Relaxed structures from a DFT study of HCOOH adsorbed on Mo(110) precovered with 1.7 PhEt per nm²

They can include metastable forms and reference structures, such as a clean host or a free molecule. Learned potentials proposed many of the starting structures, and made any amorphous part.

A slab (C25H32Mo100O2), relaxed in rev-vdW-DF2 with the first 50 atoms held:
159
Lattice="13.6343 0 0 -4.5448 12.8545 0 0 0 25" pbc="T T F"
Mo 0 0 6
Mo 2.727 0 6
Mo 5.454 0 6
Mo 8.181 0 6
Mo 10.907 0 6
Mo -0.909 2.571 6
Mo 1.818 2.571 6
Mo 4.545 2.571 6
Mo 7.272 2.571 6
Mo 9.998 2.571 6
Mo -1.818 5.142 6
Mo 0.909 5.142 6
Mo 3.636 5.142 6
Mo 6.363 5.142 6
Mo 9.089 5.142 6
Mo -2.727 7.713 6
Mo 0 7.713 6
Mo 2.727 7.713 6
Mo 5.454 7.713 6
Mo 8.181 7.713 6
Mo -3.636 10.284 6
Mo -0.909 10.284 6
Mo 1.818 10.284 6
Mo 4.545 10.284 6
Mo 7.272 10.284 6
Mo 0.909 1.286 8.226
Mo 3.636 1.286 8.226
Mo 6.363 1.286 8.226
Mo 9.089 1.286 8.226
Mo 11.816 1.286 8.226
Mo 0 3.856 8.226
Mo 2.727 3.856 8.226
Mo 5.454 3.856 8.226
Mo 8.181 3.856 8.226
Mo 10.907 3.856 8.226
Mo -0.909 6.427 8.226
Mo 1.818 6.427 8.226
Mo 4.545 6.427 8.226
Mo 7.272 6.427 8.226
Mo 9.999 6.427 8.226
Mo -1.818 8.998 8.226
Mo 0.909 8.998 8.226
Mo 3.636 8.998 8.226
Mo 6.363 8.998 8.226
Mo 9.089 8.998 8.226
Mo -2.727 11.569 8.226
Mo 0 11.569 8.226
Mo 2.727 11.569 8.226
Mo 5.454 11.569 8.226
Mo 8.181 11.569 8.226
Mo 5.453 0.017 10.448
Mo -0.901 2.617 10.402
Mo 4.564 2.574 10.447
Mo 0.919 5.14 10.44
Mo 9.094 5.123 10.438
Mo -2.712 7.72 10.448
Mo 2.727 7.697 10.438
Mo 4.541 10.256 10.408
Mo -1.814 12.848 10.44
Mo 0.003 0 10.472
Mo 7.294 2.547 10.456
Mo 1.843 2.563 10.465
Mo 9.997 2.561 10.481
Mo 3.626 5.138 10.463
Mo 6.361 5.136 10.477
Mo -1.823 5.163 10.462
Mo 0.009 7.698 10.469
Mo 5.442 7.721 10.451
Mo 8.196 7.701 10.464
Mo -0.936 10.286 10.455
Mo 1.81 10.285 10.475
Mo 7.271 10.278 10.469
Mo 9.979 10.281 10.457
Mo 3.655 12.844 10.473
Mo 6.374 12.843 10.471
Mo 0.864 1.323 12.59
Mo 6.394 1.256 12.591
Mo 11.89 1.301 12.61
Mo 2.75 3.846 12.585
Mo 5.468 3.827 12.564
Mo 0.035 3.867 12.553
Mo -0.892 6.398 12.598
Mo 7.266 6.452 12.577
Mo -1.81 8.987 12.571
Mo 0.881 9.004 12.575
Mo 6.367 8.979 12.588
Mo 9.075 9.014 12.592
Mo 2.717 11.544 12.561
Mo 5.444 11.526 12.581
Mo 9.074 1.226 12.674
Mo 3.639 1.267 12.687
Mo 8.23 3.824 12.696
Mo 10.958 3.829 12.729
Mo 1.845 6.431 12.7
Mo 4.579 6.39 12.749
Mo 10 6.423 12.686
Mo 3.651 8.981 12.674
Mo 8.209 11.519 12.7
Mo -2.724 11.586 12.691
Mo 0.03 11.552 12.749
O 9.977 0.023 14.285
C 11.304 0.44 14.546
C 2.031 0.466 14.576
C 8.469 5.716 14.576
C 2.086 8.283 14.579
C 4.483 0.274 14.804
H 1.141 1.088 14.843
C 3.318 1.136 14.849
C 10.91 5.5 14.8
H 7.587 6.354 14.826
C 4.526 8.066 14.837
H 1.195 8.908 14.826
O 7.588 12.088 14.808
C 9.458 3.472 14.935
C 10.784 4.05 14.926
C 8.289 4.29 14.875
C 3.078 6.039 14.915
C 9.756 6.372 14.857
C 4.407 6.618 14.941
C 1.908 6.86 14.882
C 3.378 8.936 14.852
C -1.5 11.089 14.884
C -0.175 11.678 14.93
C -2.68 11.896 14.875
H -1.766 5.929 15.133
H 2.736 10.976 15.15
H 5.43 0.708 15.16
H 5.484 8.499 15.165
H -1.587 10.048 15.219
H 9.353 2.448 15.306
H 7.364 3.943 15.342
H 2.978 5.016 15.28
H 9.053 8.357 15.301
H 7.034 11.412 15.259
H -3.6 11.536 15.339
H 11.603 3.493 15.388
H 5.206 6.06 15.436
H 0.99 6.513 15.36
H 11.319 1.032 15.482
H 2.495 3.01 15.453
H 4.428 10.677 15.535
H 0.615 11.137 15.454
H 4.264 2.905 15.616
H -2.85 8.1 15.586
C 3.42 10.236 15.623
C 9.792 7.627 15.698
C 3.323 2.341 15.76
C 3.043 10.065 17.101
C 3.153 1.961 17.237
C 9.498 7.357 17.18
H 2.026 9.657 17.207
H 8.496 6.919 17.309
H 2.21 1.415 17.395
H 3.977 1.312 17.571
H 10.23 6.65 17.601
H 3.735 9.369 17.6
H 3.081 11.028 17.631
H 9.542 8.286 17.767
H 3.14 2.855 17.878

A slab (C25H32Mo100O2), relaxed in rev-vdW-DF2 with the first 50 atoms held:
159
Lattice="13.6343 0 0 -4.5448 12.8545 0 0 0 25" pbc="T T F"
Mo 0 0 6
Mo 2.727 0 6
Mo 5.454 0 6
Mo 8.181 0 6
Mo 10.907 0 6
Mo -0.909 2.571 6
Mo 1.818 2.571 6
Mo 4.545 2.571 6
Mo 7.272 2.571 6
Mo 9.998 2.571 6
Mo -1.818 5.142 6
Mo 0.909 5.142 6
Mo 3.636 5.142 6
Mo 6.363 5.142 6
Mo 9.089 5.142 6
Mo -2.727 7.713 6
Mo 0 7.713 6
Mo 2.727 7.713 6
Mo 5.454 7.713 6
Mo 8.181 7.713 6
Mo -3.636 10.284 6
Mo -0.909 10.284 6
Mo 1.818 10.284 6
Mo 4.545 10.284 6
Mo 7.272 10.284 6
Mo 0.909 1.286 8.226
Mo 3.636 1.286 8.226
Mo 6.363 1.286 8.226
Mo 9.089 1.286 8.226
Mo 11.816 1.286 8.226
Mo 0 3.856 8.226
Mo 2.727 3.856 8.226
Mo 5.454 3.856 8.226
Mo 8.181 3.856 8.226
Mo 10.907 3.856 8.226
Mo -0.909 6.427 8.226
Mo 1.818 6.427 8.226
Mo 4.545 6.427 8.226
Mo 7.272 6.427 8.226
Mo 9.999 6.427 8.226
Mo -1.818 8.998 8.226
Mo 0.909 8.998 8.226
Mo 3.636 8.998 8.226
Mo 6.363 8.998 8.226
Mo 9.089 8.998 8.226
Mo -2.727 11.569 8.226
Mo 0 11.569 8.226
Mo 2.727 11.569 8.226
Mo 5.454 11.569 8.226
Mo 8.181 11.569 8.226
Mo 5.454 0.018 10.45
Mo -0.901 2.618 10.401
Mo 4.563 2.575 10.448
Mo 0.92 5.14 10.44
Mo 9.099 5.131 10.438
Mo -2.712 7.72 10.448
Mo 2.726 7.697 10.439
Mo 4.542 10.256 10.407
Mo -1.812 12.85 10.441
Mo 0.003 0.001 10.47
Mo 7.294 2.549 10.456
Mo 1.843 2.563 10.466
Mo 9.995 2.561 10.481
Mo 3.627 5.138 10.465
Mo 6.364 5.135 10.479
Mo -1.822 5.161 10.462
Mo 0.007 7.699 10.47
Mo 5.442 7.721 10.452
Mo 8.194 7.703 10.462
Mo -0.936 10.288 10.453
Mo 1.809 10.286 10.474
Mo 7.271 10.277 10.468
Mo 9.98 10.28 10.457
Mo 3.656 12.842 10.47
Mo 6.374 12.843 10.47
Mo 0.862 1.321 12.59
Mo 6.397 1.252 12.583
Mo 11.891 1.299 12.608
Mo 2.748 3.846 12.588
Mo 5.464 3.828 12.57
Mo 0.034 3.871 12.555
Mo -0.892 6.403 12.591
Mo 7.258 6.439 12.577
Mo -1.814 8.99 12.581
Mo 0.876 9.006 12.573
Mo 6.367 8.979 12.592
Mo 9.076 9.007 12.587
Mo 2.716 11.544 12.561
Mo 5.448 11.525 12.578
Mo 9.076 1.218 12.675
Mo 3.637 1.266 12.691
Mo 8.232 3.831 12.697
Mo 10.959 3.828 12.731
Mo 1.846 6.433 12.701
Mo 10.01 6.422 12.679
Mo 3.649 8.984 12.671
Mo 8.209 11.515 12.701
Mo -2.729 11.584 12.687
Mo 4.58 6.394 12.754
Mo 0.03 11.556 12.751
O 9.977 0.012 14.289
C 11.304 0.432 14.543
C 2.006 0.445 14.578
C 8.397 5.609 14.574
C 2.082 8.292 14.578
C 4.456 0.26 14.821
H 1.113 1.063 14.843
H 7.507 6.237 14.819
C 4.523 8.091 14.834
H 1.188 8.915 14.821
C 3.369 8.954 14.849
O 7.59 12.083 14.808
C 3.289 1.119 14.855
C 9.437 3.397 14.882
C 10.754 4.008 14.931
C 8.226 4.177 14.872
C 10.848 5.455 14.882
C 3.084 6.056 14.925
C 9.674 6.269 14.867
C 4.41 6.642 14.946
C 1.911 6.87 14.883
C -1.521 11.068 14.872
C -0.198 11.663 14.931
C -2.702 11.875 14.871
H 2.718 10.995 15.124
H 5.399 0.692 15.186
H 9.354 2.366 15.246
H 6.099 4.106 15.194
H -1.845 5.905 15.221
H 5.478 8.528 15.161
H -1.609 10.024 15.199
H 2.99 5.032 15.294
H 9.684 7.259 15.325
H 7.037 11.405 15.257
H -3.622 11.51 15.329
H 11.576 3.448 15.382
H 0.992 6.519 15.357
H 11.321 1.027 15.477
H 2.441 2.98 15.466
H 5.207 6.098 15.456
H 4.411 10.706 15.515
H 0.592 11.121 15.455
H 6.959 2.611 15.592
H 4.209 2.903 15.622
C 3.405 10.262 15.606
C 7.026 3.711 15.666
C 3.281 2.324 15.769
C 7.073 4.141 17.139
C 3.024 10.108 17.085
C 3.128 1.94 17.247
H 7.114 5.237 17.231
H 2.007 9.701 17.194
H 2.199 1.375 17.414
H 3.968 1.309 17.576
H 7.966 3.729 17.634
H 3.715 9.417 17.593
H 3.062 11.077 17.604
H 6.184 3.786 17.682
H 3.102 2.835 17.888

A slab (C25H32Mo100O2), relaxed in rev-vdW-DF2 with the first 50 atoms held:
159
Lattice="13.6343 0 0 -4.5448 12.8545 0 0 0 25" pbc="T T F"
Mo 0 0 6
Mo 2.727 0 6
Mo 5.454 0 6
Mo 8.181 0 6
Mo 10.907 0 6
Mo -0.909 2.571 6
Mo 1.818 2.571 6
Mo 4.545 2.571 6
Mo 7.272 2.571 6
Mo 9.998 2.571 6
Mo -1.818 5.142 6
Mo 0.909 5.142 6
Mo 3.636 5.142 6
Mo 6.363 5.142 6
Mo 9.089 5.142 6
Mo -2.727 7.713 6
Mo 0 7.713 6
Mo 2.727 7.713 6
Mo 5.454 7.713 6
Mo 8.181 7.713 6
Mo -3.636 10.284 6
Mo -0.909 10.284 6
Mo 1.818 10.284 6
Mo 4.545 10.284 6
Mo 7.272 10.284 6
Mo 0.909 1.286 8.226
Mo 3.636 1.286 8.226
Mo 6.363 1.286 8.226
Mo 9.089 1.286 8.226
Mo 11.816 1.286 8.226
Mo 0 3.856 8.226
Mo 2.727 3.856 8.226
Mo 5.454 3.856 8.226
Mo 8.181 3.856 8.226
Mo 10.907 3.856 8.226
Mo -0.909 6.427 8.226
Mo 1.818 6.427 8.226
Mo 4.545 6.427 8.226
Mo 7.272 6.427 8.226
Mo 9.999 6.427 8.226
Mo -1.818 8.998 8.226
Mo 0.909 8.998 8.226
Mo 3.636 8.998 8.226
Mo 6.363 8.998 8.226
Mo 9.089 8.998 8.226
Mo -2.727 11.569 8.226
Mo 0 11.569 8.226
Mo 2.727 11.569 8.226
Mo 5.454 11.569 8.226
Mo 8.181 11.569 8.226
Mo 4.549 2.565 10.438
Mo 7.265 2.589 10.448
Mo 6.38 5.144 10.443
Mo 0.917 5.168 10.427
Mo 2.737 7.707 10.433
Mo 10.903 7.717 10.432
Mo 4.544 10.275 10.428
Mo 6.35 12.828 10.422
Mo 2.713 0.004 10.468
Mo 8.174 0.003 10.47
Mo 13.629 0.008 10.457
Mo -0.902 2.572 10.454
Mo 1.824 2.574 10.482
Mo 10.013 2.556 10.477
Mo 3.646 5.133 10.466
Mo 9.103 5.121 10.468
Mo 11.81 5.144 10.483
Mo -0.007 7.742 10.461
Mo 5.442 7.712 10.455
Mo 8.187 7.697 10.457
Mo -3.612 10.281 10.451
Mo -0.907 10.299 10.451
Mo 1.831 10.275 10.469
Mo 7.274 10.279 10.45
Mo 0.888 12.853 10.462
Mo 9.082 1.3 12.539
Mo 0.925 9.012 12.536
Mo 8.225 11.541 12.549
Mo 11.794 1.155 12.627
Mo 8.203 3.822 12.597
Mo 10.927 3.839 12.625
Mo 0.035 3.894 12.63
Mo 2.666 3.87 12.606
Mo 1.832 6.436 12.562
Mo 4.549 6.382 12.562
Mo 7.234 6.4 12.551
Mo -0.881 6.463 12.62
Mo 6.362 8.957 12.627
Mo 9.097 9.001 12.635
Mo -2.754 11.627 12.563
Mo 0.006 11.574 12.584
Mo 2.747 11.56 12.637
Mo 0.816 1.305 12.669
Mo 3.618 1.321 12.726
Mo 6.378 1.27 12.749
Mo 5.463 3.838 12.668
Mo 10.007 6.413 12.733
Mo -1.803 9.034 12.717
Mo 3.635 8.975 12.728
Mo 5.471 11.55 12.693
O -1.195 3.529 14.314
C -0.701 2.226 14.466
C 3.802 2.972 14.62
C 4.925 0.783 14.747
C -2.113 6.431 14.747
C 9.497 7.853 14.747
C 4.047 11.565 14.744
O 11.788 1.37 14.845
C -1.278 7.628 14.77
C 5.121 8.902 14.772
C 10.334 9.05 14.781
C 6.005 10.058 14.769
C 3.159 10.402 14.755
C 6.23 1.431 14.907
C 3.678 1.527 14.883
C 6.27 2.887 14.852
H 2.899 3.563 14.899
C 5.07 3.665 14.858
C 10.081 6.532 14.928
C -1.875 8.928 14.937
C 3.688 9.063 14.94
C 5.47 11.389 14.902
H 11.052 1.984 15.079
H -1.658 5.502 15.106
H -0.248 7.514 15.118
H 5.532 7.953 15.132
H 8.471 7.953 15.12
H 7.035 9.917 15.113
H 9.884 9.983 15.133
H 2.139 10.551 15.129
H 3.646 12.512 15.105
H 0.338 12.589 15.09
H 7.195 3.36 15.205
H 0.004 2.18 15.311
H 5.067 4.656 15.317
H -1.315 9.722 15.432
H 6.062 12.159 15.396
H 6.987 0.929 15.514
H 9.719 4.527 15.597
H 8.294 5.575 15.618
H 3.246 7.057 15.559
H 1.859 8.149 15.572
H 1.693 1.496 15.697
H -2.039 12.786 15.704
C 9.378 5.55 15.84
C 2.936 8.088 15.816
C 2.665 1.012 15.879
C 3.099 1.26 17.33
C 9.62 5.852 17.324
C 3.151 8.354 17.311
H 4.055 0.758 17.546
H 3.237 2.336 17.519
H 10.693 5.8 17.564
H 9.267 6.862 17.583
H 4.216 8.271 17.576
H 2.816 9.367 17.582
H 2.589 7.633 17.924
H 2.347 0.883 18.039
H 9.091 5.131 17.966

A slab (C25H32Mo100O2), relaxed in rev-vdW-DF2 with the first 50 atoms held:
159
Lattice="13.6343 0 0 -4.5448 12.8545 0 0 0 25" pbc="T T F"
Mo 0 0 6
Mo 2.727 0 6
Mo 5.454 0 6
Mo 8.181 0 6
Mo 10.907 0 6
Mo -0.909 2.571 6
Mo 1.818 2.571 6
Mo 4.545 2.571 6
Mo 7.272 2.571 6
Mo 9.998 2.571 6
Mo -1.818 5.142 6
Mo 0.909 5.142 6
Mo 3.636 5.142 6
Mo 6.363 5.142 6
Mo 9.089 5.142 6
Mo -2.727 7.713 6
Mo 0 7.713 6
Mo 2.727 7.713 6
Mo 5.454 7.713 6
Mo 8.181 7.713 6
Mo -3.636 10.284 6
Mo -0.909 10.284 6
Mo 1.818 10.284 6
Mo 4.545 10.284 6
Mo 7.272 10.284 6
Mo 0.909 1.286 8.226
Mo 3.636 1.286 8.226
Mo 6.363 1.286 8.226
Mo 9.089 1.286 8.226
Mo 11.816 1.286 8.226
Mo 0 3.856 8.226
Mo 2.727 3.856 8.226
Mo 5.454 3.856 8.226
Mo 8.181 3.856 8.226
Mo 10.907 3.856 8.226
Mo -0.909 6.427 8.226
Mo 1.818 6.427 8.226
Mo 4.545 6.427 8.226
Mo 7.272 6.427 8.226
Mo 9.999 6.427 8.226
Mo -1.818 8.998 8.226
Mo 0.909 8.998 8.226
Mo 3.636 8.998 8.226
Mo 6.363 8.998 8.226
Mo 9.089 8.998 8.226
Mo -2.727 11.569 8.226
Mo 0 11.569 8.226
Mo 2.727 11.569 8.226
Mo 5.454 11.569 8.226
Mo 8.181 11.569 8.226
Mo 2.702 0.009 10.444
Mo -0.864 2.6 10.402
Mo 1.837 2.572 10.441
Mo 3.654 5.149 10.446
Mo 9.079 5.136 10.441
Mo -2.729 7.728 10.446
Mo -0.006 7.695 10.444
Mo 1.818 10.276 10.427
Mo 4.525 10.27 10.427
Mo 9.079 12.847 10.45
Mo 5.448 0.01 10.472
Mo 4.542 2.592 10.467
Mo 7.278 2.553 10.456
Mo 10.002 2.568 10.47
Mo 0.937 5.144 10.474
Mo 6.378 5.118 10.471
Mo 11.803 5.153 10.452
Mo 2.71 7.708 10.455
Mo 5.454 7.707 10.481
Mo 8.191 7.707 10.454
Mo -0.911 10.277 10.457
Mo 7.263 10.28 10.461
Mo 9.978 10.296 10.47
Mo 3.659 12.849 10.456
Mo 6.375 12.846 10.472
Mo 6.411 1.266 12.564
Mo 11.858 1.312 12.575
Mo 5.466 3.848 12.588
Mo 10.964 3.819 12.581
Mo -0.035 3.897 12.583
Mo -0.904 6.431 12.578
Mo 1.848 6.426 12.593
Mo 4.543 6.419 12.568
Mo -1.834 8.99 12.565
Mo 6.351 9.011 12.577
Mo 9.048 9.021 12.598
Mo 5.47 11.534 12.581
Mo -2.733 11.559 12.582
Mo -0.054 11.575 12.576
Mo 9.059 1.227 12.662
Mo 0.928 1.303 12.676
Mo 3.682 1.262 12.738
Mo 2.722 3.85 12.71
Mo 8.211 3.854 12.697
Mo 9.982 6.431 12.67
Mo 0.903 8.987 12.663
Mo 2.696 11.504 12.658
Mo 8.216 11.548 12.725
Mo 7.265 6.423 12.768
Mo 3.641 8.989 12.76
O 9.95 0.064 14.293
C 11.267 0.495 14.532
C 1.133 3.011 14.575
C 9.856 4.664 14.574
C 1.058 10.745 14.601
C 3.579 2.821 14.828
H 0.238 3.628 14.835
H 10.748 4.035 14.824
C 10.053 6.1 14.846
C 8.854 6.902 14.847
C 2.082 8.496 14.806
C 0.898 9.315 14.846
H 0.163 11.361 14.846
O 7.579 12.152 14.803
C 2.153 0.78 14.884
C 3.475 1.371 14.927
C 0.975 1.585 14.865
C 2.413 3.678 14.875
C 8.574 4.024 14.883
C 7.416 4.863 14.922
C 3.424 9.072 14.939
C 3.504 10.525 14.88
C 2.351 11.372 14.858
C 7.528 6.308 14.954
H -1.445 6.122 15.149
H 4.519 3.255 15.195
H 1.978 7.462 15.152
H 8.949 7.941 15.191
H 4.44 10.975 15.221
H -2.487 12.591 15.208
H 0.055 1.204 15.308
H 6.478 4.433 15.285
H -0.012 8.936 15.315
H 7.054 11.475 15.284
H 2.407 12.366 15.307
H 4.282 0.823 15.42
H 8.552 3.04 15.356
H 6.739 6.879 15.447
H 11.29 1.097 15.462
H 1.573 5.527 15.532
H 4.492 7.284 15.472
H -2.272 7.649 15.532
C 11.273 6.551 15.619
H 5.441 8.767 15.596
H 3.339 5.427 15.707
C 2.403 4.854 15.823
C 4.438 8.341 15.795
C 11.235 6.136 17.096
H 11.183 5.041 17.197
C 2.222 4.426 17.287
C 4.114 8.416 17.293
H 1.279 3.874 17.422
H 3.131 7.968 17.505
H 3.044 3.768 17.608
H -1.498 6.484 17.626
H 10.354 6.563 17.599
H 4.085 9.461 17.637
H 4.868 7.879 17.89
H 2.204 5.301 17.954

A slab (C24H30Mo100), relaxed in rev-vdW-DF2 with the first 50 atoms held:
154
Lattice="13.6343 0 0 -4.5448 12.8545 0 0 0 25" pbc="T T F"
Mo 0 0 6
Mo 2.727 0 6
Mo 5.454 0 6
Mo 8.181 0 6
Mo 10.907 0 6
Mo -0.909 2.571 6
Mo 1.818 2.571 6
Mo 4.545 2.571 6
Mo 7.272 2.571 6
Mo 9.998 2.571 6
Mo -1.818 5.142 6
Mo 0.909 5.142 6
Mo 3.636 5.142 6
Mo 6.363 5.142 6
Mo 9.089 5.142 6
Mo -2.727 7.713 6
Mo 0 7.713 6
Mo 2.727 7.713 6
Mo 5.454 7.713 6
Mo 8.181 7.713 6
Mo -3.636 10.284 6
Mo -0.909 10.284 6
Mo 1.818 10.284 6
Mo 4.545 10.284 6
Mo 7.272 10.284 6
Mo 0.909 1.286 8.226
Mo 3.636 1.286 8.226
Mo 6.363 1.286 8.226
Mo 9.089 1.286 8.226
Mo 11.816 1.286 8.226
Mo 0 3.856 8.226
Mo 2.727 3.856 8.226
Mo 5.454 3.856 8.226
Mo 8.181 3.856 8.226
Mo 10.907 3.856 8.226
Mo -0.909 6.427 8.226
Mo 1.818 6.427 8.226
Mo 4.545 6.427 8.226
Mo 7.272 6.427 8.226
Mo 9.999 6.427 8.226
Mo -1.818 8.998 8.226
Mo 0.909 8.998 8.226
Mo 3.636 8.998 8.226
Mo 6.363 8.998 8.226
Mo 9.089 8.998 8.226
Mo -2.727 11.569 8.226
Mo 0 11.569 8.226
Mo 2.727 11.569 8.226
Mo 5.454 11.569 8.226
Mo 8.181 11.569 8.226
Mo 4.558 2.578 10.447
Mo 7.274 2.555 10.448
Mo 0.913 5.128 10.438
Mo 9.098 5.14 10.435
Mo -2.707 7.717 10.45
Mo 2.729 7.702 10.438
Mo 4.551 10.282 10.432
Mo 9.994 10.269 10.45
Mo -1.811 12.85 10.444
Mo 5.451 0.016 10.458
Mo 1.837 2.562 10.472
Mo 9.983 2.572 10.462
Mo 12.709 2.586 10.455
Mo 3.624 5.141 10.462
Mo 6.359 5.143 10.479
Mo -1.82 5.155 10.462
Mo 0.011 7.696 10.469
Mo 5.44 7.728 10.453
Mo 8.195 7.706 10.462
Mo -0.929 10.286 10.452
Mo 1.813 10.286 10.475
Mo 7.276 10.276 10.459
Mo 3.646 12.85 10.464
Mo -4.532 12.851 10.461
Mo 6.371 12.85 10.45
Mo 11.838 1.245 12.595
Mo 0.851 1.307 12.605
Mo 6.381 1.272 12.579
Mo 9.126 1.27 12.594
Mo 0.024 3.85 12.574
Mo 2.742 3.845 12.588
Mo 5.455 3.834 12.57
Mo -0.887 6.403 12.586
Mo 7.252 6.448 12.582
Mo -1.809 8.986 12.581
Mo 0.89 9.019 12.575
Mo 6.383 8.993 12.592
Mo 9.088 9.005 12.581
Mo 2.764 11.575 12.576
Mo 5.466 11.562 12.582
Mo 8.171 11.563 12.589
Mo 3.63 1.266 12.697
Mo 8.21 3.847 12.684
Mo 10.949 3.83 12.741
Mo 1.844 6.428 12.692
Mo 10.012 6.413 12.681
Mo 3.648 8.988 12.688
Mo 0.04 11.548 12.749
Mo -2.716 11.571 12.684
Mo 4.576 6.401 12.757
C 2.018 0.445 14.583
C 8.379 5.577 14.578
C 2.097 8.316 14.589
C 4.465 0.26 14.832
H 1.121 1.062 14.842
C 9.412 3.355 14.849
H 7.493 6.205 14.834
C 4.536 8.079 14.838
H 1.212 8.946 14.839
C 3.299 1.118 14.863
C 10.732 3.96 14.934
C 8.204 4.142 14.861
C 10.83 5.406 14.889
C 3.072 6.062 14.923
C 9.661 6.229 14.866
C 4.404 6.631 14.948
C 1.909 6.889 14.873
C 3.392 8.956 14.867
C -1.511 11.068 14.877
C -0.188 11.664 14.932
C -2.689 11.876 14.874
H 5.409 0.693 15.194
H 9.333 2.312 15.187
H 6.08 4.08 15.193
H -1.863 5.851 15.233
H 5.495 8.505 15.166
H -1.599 10.024 15.205
H 2.767 10.997 15.189
H 2.963 5.039 15.29
H 0.984 6.548 15.344
H 9.678 7.215 15.335
H -3.616 11.504 15.314
H 11.54 3.39 15.399
H 0.606 11.121 15.448
H 2.444 2.977 15.467
H 5.193 6.075 15.459
H 6.932 2.574 15.563
H 4.212 2.911 15.619
C 3.452 10.249 15.647
H 4.465 10.679 15.55
C 7.006 3.672 15.654
C 3.288 2.327 15.771
C 7.063 4.08 17.132
C 3.091 10.065 17.128
H 7.11 5.175 17.241
H 2.071 9.665 17.242
C 3.141 1.95 17.252
H 2.213 1.382 17.424
H 3.984 1.323 17.581
H 7.955 3.657 17.618
H 3.783 9.359 17.611
H 6.174 3.722 17.674
H 3.144 11.022 17.668
H 3.113 2.848 17.888
